Relaxed structures: P63/mmc Nd(0001) on Fm-3m CaF2(111)

1 cell of Nd(0001) on 1 of CaF2(111), with [2-1-10] along [10-1]; the film is strained by +4.0% and +4.0% in the plane and −4.0% along its normal. The learned potential PET-MAD placed the film on the substrate, for up to three pairs of terminations. DFT then relaxed up to 6 Å on each side of the interface, with the rest of the substrate held and the rest of the film rigid, and the same atoms of each slab alone.

The interface (Ca6F12Nd4), relaxed in r2SCAN+rVV10:
22
Lattice="3.8374 0 0 -1.9187 3.3233 0 0 0 43.2" pbc="T T F"
F 0.004 0.002 7.486
Ca 1.921 1.106 8.295
F 0.004 2.216 9.085
F 1.919 1.107 10.627
Ca -0.004 2.215 11.412
F 1.919 3.322 12.2
F 0 2.216 13.771
Ca 0 0 14.554
F 1.919 1.108 15.338
F 0 0 16.904
Ca 1.919 1.108 17.688
F 0 2.216 18.471
F 1.919 1.107 20.033
Ca 0.001 2.215 20.813
F -1.918 3.322 21.595
F 0.001 2.214 23.152
Ca -1.916 3.321 23.938
F 1.92 1.106 24.728
Nd 1.929 1.098 27.226
Nd -0.086 2.289 30.166
Nd 1.93 3.268 33.073
Nd 0.001 2.168 35.776

The strained slab of P63/mmc Nd(0001) alone (Nd4), relaxed in r2SCAN+rVV10:
4
Lattice="3.8374 0 0 -1.9187 3.3233 0 0 0 21.6" pbc="T T F"
Nd 0.855 0.616 6.507
Nd 0.846 2.837 9.279
Nd 0.92 0.576 12.294
Nd 0.909 2.8 14.997
